Relaxed structures from a DFT study of these cases:
- tetrakis(dimethylamido)hafnium adsorbed on a full inhibitor layer of tris(dimethylamino)(methyl)silane (bound by SiMe(NMe2)3 + H* → SiC5H15N2* + C2H7N; 1.4 per nm²) on amorphous SiO2 with 4.1 OH per nm²
- the reaction O-H* + Hf(NMe2)4 → O-Hf(NMe2)3* + HNMe2 (Hf(NMe2)4 = tetrakis(dimethylamido)hafnium) at a full inhibitor layer of tris(dimethylamino)(methyl)silane (bound by SiMe(NMe2)3 + H* → SiC5H15N2* + C2H7N; 1.4 per nm²) on amorphous SiO2 with 4.1 OH per nm²
- the reaction O-[C5H15N2Si]* + Hf(NMe2)4 → O-Hf(NMe2)3* + [C5H15N2Si]NMe2 (Hf(NMe2)4 = tetrakis(dimethylamido)hafnium) at a full inhibitor layer of tris(dimethylamino)(methyl)silane (bound by SiMe(NMe2)3 + H* → SiC5H15N2* + C2H7N; 1.4 per nm²) on amorphous SiO2 with 4.1 OH per nm²
- tetrakis(dimethylamido)hafnium adsorbed on a full inhibitor layer of tris(dimethylamino)(methyl)silane (bound by SiMe(NMe2)3 + H* → SiC5H15N2* + C2H7N; 1.4 per nm²), less one molecule per cell, on amorphous SiO2 with 4.1 OH per nm²
- the reaction O-[C5H15N2Si]* + Hf(NMe2)4 → O-Hf(NMe2)3* + [C5H15N2Si]NMe2 (Hf(NMe2)4 = tetrakis(dimethylamido)hafnium) at a full inhibitor layer of tris(dimethylamino)(methyl)silane (bound by SiMe(NMe2)3 + H* → SiC5H15N2* + C2H7N; 1.4 per nm²), less one molecule per cell, on amorphous SiO2 with 4.1 OH per nm²
- the reaction O-H* + Hf(NMe2)4 → O-Hf(NMe2)3* + HNMe2 (Hf(NMe2)4 = tetrakis(dimethylamido)hafnium) at a full inhibitor layer of tris(dimethylamino)(methyl)silane (bound by SiMe(NMe2)3 + H* → SiC5H15N2* + C2H7N; 1.4 per nm²), less one molecule per cell, on amorphous SiO2 with 4.1 OH per nm²

They can include metastable forms and reference structures, such as a clean host or a free molecule. Learned potentials proposed many of the starting structures, and made any amorphous part.

A slab (C5H26N2O60Si30), relaxed in r2SCAN+rVV10 with the first 34 atoms held:
123
Lattice="12.0481 0 0 -0.1842 12.0409 0 0 0 27.5" pbc="T T F"
H 6.495 8.504 6
H 1.397 2.37 6.221
H 5.891 4.253 6.189
H 11.44 11.547 6.235
O 0.269 11.591 6.618
O 0.771 2.226 6.933
O 8.161 3.645 7.092
H 10.633 4.226 7.212
Si 6.606 3.958 7.436
Si 6.571 8.685 7.449
Si 0.771 0.764 7.654
O 7.192 10.182 7.743
H 2.94 4.14 7.884
Si 9.444 3.98 8.027
O 5.941 2.668 8.148
O 7.549 7.546 8.092
O 5.076 8.57 8.086
O 2.237 0.405 8.21
O 6.488 5.182 8.481
O 9.145 0.083 8.704
O 11.695 0.874 8.784
O 9.067 5.368 8.81
O 3.884 10.753 8.875
O 9.703 2.679 8.951
Si 7.654 6.183 8.968
Si 7.948 10.878 9
Si 3.326 0.06 9.347
Si 10.2 1.178 9.301
Si 4.285 9.267 9.312
O 8.806 9.659 9.647
O 2.968 8.441 9.835
O 6.863 11.426 10.101
O 5.329 9.28 10.562
O 2.308 11.819 10.685
Si 3.021 4.298 9.325
O 3.013 5.893 9.461
O 4.469 1.165 9.66
Si 5.364 2.515 9.668
O 4.387 3.75 9.988
O 1.808 3.584 10.129
O 7.318 6.415 10.536
Si 2.843 7.021 10.574
O 6.525 2.615 10.808
O 10.353 1.102 10.901
Si 9.187 9.477 11.222
O 1.397 6.778 11.274
O 11.729 3.299 11.522
O 10.663 10.008 11.546
Si 1.298 3.312 11.642
O 4.126 7.032 11.58
O 9.036 3.196 11.747
O 8.995 7.961 11.709
Si 7.103 11.5 11.706
Si 10.449 2.39 11.89
Si 4.959 8.401 11.911
O 7.969 0.867 12.047
Si 7.611 2.442 12.003
Si 7.653 7.081 11.966
Si 2 0.274 12.137
O 8.162 10.361 12.107
O 1.932 1.908 12.191
O 0.332 11.77 12.394
O 6.403 7.995 12.49
O 1.718 4.564 12.619
Si 1.183 6.109 12.746
O 5.854 11.345 12.724
O 3.974 9.264 12.854
Si 11.405 10.585 12.862
O 7.941 6.056 13.174
O 2.755 11.623 13.272
O 10.72 1.875 13.385
O 11.74 6.077 13.384
O 0.177 9.318 13.444
O 7.143 2.782 13.513
O 1.965 7.184 13.696
O 10.371 11.283 13.928
Si 3.364 10.273 13.96
Si 1.157 8.432 14.394
Si 5.946 11.306 14.375
Si 10.328 0.771 14.493
H 8.027 10.489 14.562
H 1.375 3.009 14.659
Si 8.264 6.483 14.727
O 9.745 7.172 14.733
O 6.24 0.757 14.947
O 8.778 1.021 14.867
H 2.306 1.528 14.898
Si 7.385 1.896 14.879
Si 11.214 6.52 14.885
O 2.28 9.487 14.887
O 7.13 10.302 14.867
O 4.563 10.707 14.938
H 7.069 8.38 15.103
C 1.8 2.345 15.413
O 7.154 7.45 15.36
O 0.186 7.679 15.458
O 8.35 5.141 15.647
O 11.264 1.011 15.77
H 2.569 2.91 15.944
H 9.28 4.98 15.91
O 11.043 5.267 15.871
H 7.529 3.755 16.057
O 7.257 2.818 16.175
H 11.512 4.437 16.247
Si 0.471 1.74 16.538
H 9.767 2.563 17.146
H 3.131 0.881 17.155
N 11.789 3.179 17.269
H 2.453 11.248 17.441
N 1.099 0.636 17.666
C 2.493 0.245 17.768
C 10.444 3.047 17.847
H 1.629 3.967 17.804
H 10.05 4.041 18.078
C 0.63 3.853 18.226
H 0.121 10.785 18.168
H 11.229 0.096 18.345
H 0.239 4.85 18.444
C 0.039 11.84 18.465
H 2.843 0.32 18.805
H 10.452 2.471 18.78
H 0.714 3.296 19.166
H 0.293 11.908 19.531

A slab (C13H50HfN6O60Si30), relaxed in r2SCAN+rVV10 with the first 34 atoms held:
160
Lattice="12.0481 0 0 -0.1842 12.0409 0 0 0 30" pbc="T T F"
H 6.495 8.504 6
H 1.397 2.37 6.221
H 5.891 4.253 6.189
H 11.44 11.547 6.236
O 0.269 11.591 6.618
O 0.771 2.226 6.933
O 8.161 3.645 7.092
H 10.633 4.226 7.212
Si 6.606 3.958 7.436
Si 6.571 8.685 7.449
Si 0.771 0.764 7.654
O 7.192 10.182 7.744
H 2.94 4.14 7.884
Si 9.444 3.98 8.027
O 5.941 2.668 8.148
O 7.549 7.546 8.092
O 5.076 8.57 8.086
O 2.237 0.405 8.21
O 6.488 5.182 8.481
O 9.145 0.083 8.704
O 11.695 0.874 8.784
O 9.067 5.368 8.81
O 3.884 10.753 8.875
O 9.703 2.679 8.951
Si 7.654 6.183 8.968
Si 7.948 10.878 9.001
Si 3.326 0.06 9.346
Si 10.2 1.178 9.301
Si 4.285 9.267 9.312
O 8.806 9.659 9.647
O 2.968 8.441 9.835
O 6.863 11.426 10.101
O 5.329 9.28 10.562
O 2.308 11.819 10.685
Si 3.034 4.287 9.325
O 3.131 5.887 9.386
O 4.482 1.149 9.661
Si 5.375 2.501 9.665
O 4.379 3.713 10.007
O 1.803 3.642 10.171
O 7.313 6.417 10.534
Si 2.901 6.992 10.507
O 6.565 2.623 10.766
O 10.345 1.083 10.912
O 1.428 6.702 11.114
Si 9.18 9.478 11.223
O 10.653 10.024 11.531
O 11.738 3.21 11.599
O 4.146 7.013 11.556
Si 1.3 3.298 11.678
O 8.995 7.957 11.712
Si 7.09 11.489 11.708
O 9.061 3.156 11.829
Si 4.962 8.391 11.899
O 7.95 0.858 12.037
Si 10.455 2.305 11.989
Si 7.609 2.432 11.995
Si 7.647 7.084 11.959
Si 1.998 0.276 12.14
O 8.141 10.343 12.109
O 1.987 1.914 12.219
O 0.309 11.819 12.38
O 6.404 8 12.49
Si 1.154 6.131 12.597
O 1.653 4.575 12.657
O 5.839 11.341 12.729
O 3.967 9.246 12.831
Si 11.37 10.637 12.846
O 11.652 6.243 13.074
O 7.9 6.051 13.171
O 2.727 11.59 13.274
O 0.176 9.38 13.418
O 10.709 1.823 13.51
O 7.039 2.787 13.463
O 1.937 7.2 13.542
Si 3.355 10.242 13.942
O 10.312 11.286 13.898
Si 1.148 8.424 14.293
Si 5.905 11.326 14.381
Si 10.225 0.717 14.632
Si 11.153 6.572 14.597
H 8.002 10.57 14.641
Si 8.211 6.507 14.715
O 9.688 7.208 14.661
O 8.625 0.995 14.771
Si 7.278 1.908 14.835
O 6.105 0.792 14.933
O 2.292 9.412 14.852
O 7.1 10.351 14.908
O 4.541 10.671 14.934
H 7.042 8.412 15.126
H 2.105 2.253 15.239
H 11.685 4.453 15.191
H 0.361 2.495 15.269
O 0.167 7.601 15.298
O 11.056 5.154 15.391
O 7.118 7.475 15.366
O 8.318 5.19 15.668
H 0.949 11.963 15.722
C 1.286 2.72 15.797
H 1.498 3.796 15.779
H 9.237 4.886 15.758
O 10.938 0.803 16.042
H 7.449 3.801 15.981
H 9.502 9.393 16.028
H 11.087 10.176 15.963
O 7.152 2.875 16.101
H 2.557 11.614 16.417
C 10.384 9.674 16.625
C 1.478 11.619 16.609
H 1.176 10.591 16.815
H 10.776 3.386 16.928
H 4.491 2.87 16.986
H 10.839 8.732 16.959
H 7.734 11.666 17.374
H 3.998 1.257 17.493
H 6.916 1.062 17.631
Si 1.364 2.16 17.571
H 3.31 4.768 17.597
H 11.758 4.642 17.72
N 1.323 0.413 17.768
C 4.08 2.293 17.824
N 10.041 10.499 17.751
C 11.176 3.729 17.879
C 7.665 0.408 18.089
Hf 10.711 0.398 18.159
H 8.258 9.444 18.152
N 2.79 2.82 18.267
N 8.844 1.175 18.48
N 11.967 2.648 18.487
H 10.334 3.98 18.521
C 2.869 4.26 18.467
H 4.813 2.326 18.637
H 1.882 4.693 18.636
H 7.825 3.018 18.65
C 9.193 9.737 18.653
H 2.949 12.021 18.822
C 1.866 11.932 18.943
H 9.686 8.808 18.977
H 7.008 11.973 18.964
H 1.628 10.877 19.062
C 8.406 2.311 19.26
H 3.49 4.498 19.338
H 8.937 10.32 19.538
H 9.243 2.855 19.699
H 11.843 10.063 19.705
H 1.748 0.41 19.848
C 0.148 2.94 19.918
H 7.76 1.993 20.096
H 0.669 3.891 20.06
N 10.924 11.902 20.15
H 0.726 2.148 20.385
H 11.238 3.004 20.433
C 11.548 10.665 20.566
H 9.957 1.38 21.056
H 10.851 10.059 21.167
H 0.392 10.825 21.196
C 10.536 0.495 21.317
H 9.669 11.85 21.846
H 11.301 0.801 22.052

A slab (C6H29HfN3O60Si29), relaxed in r2SCAN+rVV10 with the first 34 atoms held:
128
Lattice="12.0481 0 0 -0.1842 12.0409 0 0 0 30" pbc="T T F"
H 6.495 8.504 6
H 1.397 2.37 6.221
H 5.891 4.253 6.189
H 11.44 11.547 6.235
O 0.269 11.591 6.618
O 0.771 2.226 6.933
O 8.161 3.645 7.092
H 10.633 4.226 7.212
Si 6.606 3.958 7.436
Si 6.571 8.685 7.449
Si 0.771 0.764 7.654
O 7.192 10.182 7.744
H 2.94 4.14 7.884
Si 9.444 3.98 8.027
O 5.941 2.668 8.148
O 7.549 7.546 8.092
O 5.076 8.57 8.086
O 2.237 0.405 8.21
O 6.488 5.182 8.481
O 9.145 0.083 8.704
O 11.695 0.874 8.784
O 9.067 5.368 8.81
O 3.884 10.753 8.875
O 9.703 2.679 8.951
Si 7.654 6.183 8.968
Si 7.948 10.878 9.001
Si 3.326 0.06 9.346
Si 10.2 1.178 9.301
Si 4.285 9.267 9.312
O 8.806 9.659 9.647
O 2.968 8.441 9.835
O 6.863 11.426 10.101
O 5.329 9.28 10.562
O 2.308 11.819 10.685
Si 3.02 4.299 9.329
O 3.025 5.895 9.457
O 4.471 1.164 9.66
Si 5.368 2.513 9.671
O 4.385 3.745 9.989
O 1.806 3.609 10.155
O 7.322 6.419 10.537
Si 2.855 7.02 10.571
O 6.526 2.618 10.816
O 10.351 1.094 10.901
Si 9.201 9.472 11.213
O 1.411 6.778 11.276
O 11.724 3.282 11.541
O 10.689 9.991 11.493
O 4.133 7.033 11.583
Si 1.291 3.315 11.663
O 9.005 7.958 11.713
Si 7.111 11.49 11.705
O 9.04 3.182 11.768
Si 10.449 2.363 11.913
Si 4.963 8.405 11.913
O 7.966 0.86 12.043
Si 7.611 2.434 12.015
Si 7.658 7.084 11.966
Si 2.009 0.282 12.139
O 8.18 10.357 12.1
O 1.943 1.916 12.202
O 0.337 11.78 12.382
O 6.409 7.998 12.49
O 1.686 4.567 12.655
Si 1.181 6.121 12.745
O 5.867 11.319 12.727
Si 11.415 10.577 12.813
O 3.973 9.263 12.854
O 7.945 6.055 13.174
O 2.772 11.631 13.265
O 10.723 1.833 13.4
O 11.718 6.138 13.357
O 0.218 9.317 13.373
O 7.143 2.761 13.529
O 1.963 7.18 13.713
O 10.342 11.225 13.858
Si 3.376 10.287 13.957
Si 1.173 8.463 14.368
Si 5.966 11.278 14.377
Si 10.336 0.702 14.494
H 8.033 10.427 14.52
Si 8.241 6.463 14.733
O 8.779 0.969 14.845
H 1.853 2.37 14.847
Si 11.203 6.605 14.844
O 9.711 7.183 14.766
H 3.536 1.826 14.883
Si 7.407 1.858 14.886
O 2.286 9.507 14.881
O 7.144 10.261 14.858
O 4.58 10.687 14.941
O 6.251 0.727 14.951
H 7.039 8.345 15.13
O 7.119 7.409 15.372
O 0.162 7.754 15.43
C 2.71 2.2 15.504
O 8.345 5.112 15.634
O 11.294 0.846 15.752
H 3.03 3.171 15.913
H 9.248 4.923 15.936
O 11.115 5.326 15.856
H 11.871 4.753 16.005
H 7.518 3.707 16.08
O 7.283 2.766 16.193
N 2.361 1.272 16.554
H 4.294 0.522 17.013
Hf 0.591 0.537 17.169
H 10.965 9.2 17.374
C 3.45 1.037 17.488
H 1.354 8.757 17.59
H 10.366 10.823 17.739
H 2.453 10.117 17.835
N 0.423 10.644 17.755
H 3.824 1.978 17.916
H 0.908 3.393 17.887
C 11.146 10.091 17.989
C 1.476 9.716 18.11
H 3.113 0.413 18.328
C 0.282 3.115 18.743
H 11.394 3.691 18.687
N 0.042 1.686 18.753
H 11 9.811 19.042
H 1.479 9.504 19.189
H 0.815 3.445 19.647
H 11.182 0.199 19.922
C 11.339 1.279 19.921
H 10.353 1.764 19.963
H 11.869 1.537 20.85

A molecule (C7H21N3Si), relaxed in r2SCAN+rVV10:
32
C7H21N3Si
Si -0.121 -0.264 -0.456
C -0.546 -1.176 -2.029
H -1.026 -0.518 -2.755
H -1.23 -2.005 -1.836
H 0.345 -1.592 -2.503
C 0.775 2.352 -0.101
N 0.84 1.112 -0.841
C 2.019 1.015 -1.674
H 1.638 2.483 0.571
H 0.761 3.214 -0.781
H -0.131 2.383 0.504
H 2.052 1.832 -2.406
H 2.028 0.073 -2.223
H 2.948 1.066 -1.085
C -2.599 0.979 -0.388
N -1.574 0.24 0.318
C -1.732 0.295 1.754
H -3.598 0.589 -0.154
H -2.454 0.904 -1.466
H -2.595 2.048 -0.124
H -2.696 -0.132 2.059
H -0.94 -0.273 2.243
H -1.698 1.327 2.138
C 1.826 -0.863 1.452
N 0.754 -1.312 0.593
C 0.25 -2.618 0.958
H 1.513 -0.786 2.506
H 2.674 -1.56 1.418
H 2.18 0.117 1.134
H -0.556 -2.92 0.289
H -0.147 -2.636 1.985
H 1.041 -3.377 0.9
